Relaxed structures: Fm-3m SrTe(100) on I4/mmm Sr4P2O(001)

1 cell of SrTe(100) on 1 of Sr4P2O(001), with [01-1] along [010]; the film is strained by +1.6% and +1.6% in the plane and −0.2% along its normal. The learned potential PET-MAD placed the film on the substrate, for up to three pairs of terminations. DFT then relaxed up to 6 Å on each side of the interface, with the rest of the substrate held and the rest of the film rigid, and the same atoms of each slab alone.

The interface (3 O, 6 P, 18 Sr and 6 Te atoms), relaxed in r2SCAN+rVV10:
33
Lattice="4.796 0 0 0 4.796 0 0 0 56" pbc="T T F"
Sr 0.003 0.01 7.484
P 2.391 2.393 8.051
O 4.795 4.795 10.077
Sr 2.397 0 10.194
Sr 4.793 2.398 10.197
P 2.398 2.398 12.405
Sr 0 0 13.041
Sr 2.398 2.398 15.433
P 0 0 16.069
Sr 2.398 0 18.224
Sr 0 2.398 18.224
O 2.398 2.398 18.224
P 0 0 20.378
Sr 2.398 2.398 21.015
Sr 0 0 23.406
P 2.398 2.398 24.043
Sr 4.792 2.396 26.202
O 0.001 4.793 26.189
Sr 2.399 4.794 26.195
P 2.399 2.397 28.416
Sr 0.003 4.794 28.883
Sr 2.398 2.396 31.742
Te 4.793 4.795 32.017
Te 2.392 2.393 35.164
Sr 4.792 4.788 35.258
Sr 2.393 2.391 38.523
Te 4.791 4.789 38.523
Te 2.393 2.391 41.855
Sr 4.791 4.789 41.855
Te 4.793 4.793 45.149
Sr 2.401 2.396 45.191
Sr 0.002 4.791 48.393
Te 2.397 2.394 48.516

The strained slab of Fm-3m SrTe(100) alone (6 Sr and 6 Te atoms), relaxed in r2SCAN+rVV10:
12
Lattice="4.796 0 0 0 4.796 0 0 0 30.24" pbc="T T F"
Te 4.795 4.792 6.794
Sr 2.399 2.392 6.915
Sr 4.793 4.79 10.118
Te 2.394 2.394 10.159
Sr 2.393 2.391 13.453
Te 4.791 4.789 13.453
Te 2.393 2.391 16.785
Sr 4.791 4.789 16.785
Sr 2.401 2.396 20.121
Te 4.793 4.793 20.08
Sr 0.002 4.791 23.324
Te 2.397 2.394 23.446
